Relaxed structures: P63/mmc Ru(0001) on Fm-3m Pd(111)

7 cells of Ru(0001) on 7 of Pd(111), with [4-510] along [2-31]; the film is strained by +2.1% and +2.1% in the plane and −0.9% along its normal. The learned potential PET-MAD placed the film on the substrate, for up to three pairs of terminations. DFT then relaxed up to 6 Å on each side of the interface, with the rest of the substrate held and the rest of the film rigid, and the same atoms of each slab alone.

The interface (Pd42Ru42), relaxed in r2SCAN+rVV10:
84
Lattice="-1.3779 7.1597 0 -5.5115 -4.7731 0 0 0 38.4" pbc="T T F"
Pd -5.509 -1.591 7.228
Pd -2.753 -1.591 7.228
Pd -4.131 0.795 7.228
Pd -1.375 0.795 7.228
Pd -5.509 3.182 7.228
Pd -2.753 3.182 7.228
Pd -1.375 5.568 7.228
Pd -5.511 -3.185 9.483
Pd -4.133 -0.799 9.483
Pd -1.377 -0.799 9.483
Pd -5.51 1.588 9.483
Pd -2.755 1.588 9.483
Pd -4.133 3.975 9.483
Pd -1.377 3.975 9.483
Pd -4.134 -2.387 11.71
Pd -5.511 0 11.71
Pd -2.756 0 11.71
Pd 0 0 11.71
Pd -4.134 2.387 11.71
Pd -1.378 2.387 11.71
Pd -2.756 4.773 11.71
Pd -1.374 0.801 13.942
Pd -5.513 3.177 13.947
Pd -2.756 3.188 13.939
Pd -1.379 5.573 13.947
Pd -5.511 -1.584 13.961
Pd -2.763 -1.592 13.955
Pd -4.127 0.793 13.955
Pd -5.498 -3.165 16.195
Pd -4.135 -0.792 16.234
Pd -1.395 -0.785 16.184
Pd -5.498 1.57 16.197
Pd -2.739 1.61 16.192
Pd -4.146 3.964 16.2
Pd -1.393 3.996 16.201
Pd -6.88 2.385 18.376
Pd -2.8 4.807 18.442
Pd -4.08 -2.394 18.508
Pd -5.558 -0.039 18.513
Pd -2.751 0.076 18.462
Pd -4.129 2.353 18.481
Pd -1.332 2.409 18.461
Ru -5.281 -1.915 20.762
Ru -2.649 -0.964 20.785
Ru -0.109 0.124 20.826
Ru -4.785 0.862 20.788
Ru -2.319 1.82 20.781
Ru -4.428 3.536 20.791
Ru -1.861 4.535 20.799
Ru -3.669 -2.152 22.827
Ru -5.801 -0.447 22.826
Ru -3.257 0.556 22.823
Ru -0.715 1.607 22.817
Ru -5.415 2.289 22.823
Ru -2.863 3.299 22.821
Ru -2.469 6.013 22.817
Ru -5.231 -1.927 24.92
Ru -2.665 -0.912 24.921
Ru -0.111 0.118 24.92
Ru -4.83 0.803 24.92
Ru -2.277 1.819 24.916
Ru -4.44 3.531 24.917
Ru -1.874 4.551 24.918
Ru -3.652 -2.157 27.042
Ru -5.817 -0.452 27.042
Ru -3.258 0.571 27.042
Ru -0.699 1.594 27.042
Ru -5.424 2.276 27.042
Ru -2.865 3.298 27.042
Ru -2.471 6.026 27.042
Ru -5.228 -1.929 29.173
Ru -2.669 -0.906 29.173
Ru -0.11 0.116 29.173
Ru -4.835 0.798 29.173
Ru -2.276 1.821 29.173
Ru -4.441 3.526 29.173
Ru -1.882 4.549 29.173
Ru -3.653 -2.155 31.202
Ru -5.818 -0.45 31.202
Ru -3.259 0.572 31.202
Ru -0.7 1.595 31.202
Ru -5.424 2.277 31.202
Ru -2.865 3.3 31.202
Ru -2.472 6.027 31.202

The strained slab of P63/mmc Ru(0001) alone (Ru42), relaxed in r2SCAN+rVV10:
42
Lattice="-1.3779 7.1597 0 -5.5115 -4.7731 0 0 0 24" pbc="T T F"
Ru -5.229 -1.915 6.813
Ru -2.67 -0.892 6.813
Ru -0.112 0.131 6.813
Ru -4.835 0.812 6.813
Ru -2.277 1.835 6.813
Ru -4.442 3.54 6.813
Ru -1.883 4.562 6.813
Ru -3.653 -2.145 8.822
Ru -5.818 -0.44 8.822
Ru -3.259 0.583 8.822
Ru -0.7 1.606 8.822
Ru -5.424 2.287 8.822
Ru -2.865 3.31 8.822
Ru -2.472 6.038 8.822
Ru -5.229 -1.918 10.928
Ru -2.67 -0.895 10.927
Ru -0.111 0.127 10.927
Ru -4.835 0.809 10.927
Ru -2.276 1.832 10.928
Ru -4.442 3.537 10.927
Ru -1.883 4.56 10.927
Ru -3.654 -2.149 13.046
Ru -5.82 -0.445 13.046
Ru -3.261 0.578 13.046
Ru -0.702 1.601 13.046
Ru -5.426 2.283 13.046
Ru -2.867 3.306 13.046
Ru -2.473 6.033 13.046
Ru -5.231 -1.922 15.177
Ru -2.672 -0.899 15.177
Ru -0.113 0.124 15.177
Ru -4.837 0.805 15.177
Ru -2.278 1.828 15.177
Ru -4.443 3.533 15.177
Ru -1.884 4.556 15.177
Ru -3.655 -2.148 17.206
Ru -5.82 -0.443 17.206
Ru -3.261 0.58 17.206
Ru -0.702 1.602 17.206
Ru -5.427 2.284 17.206
Ru -2.868 3.307 17.206
Ru -2.474 6.035 17.206
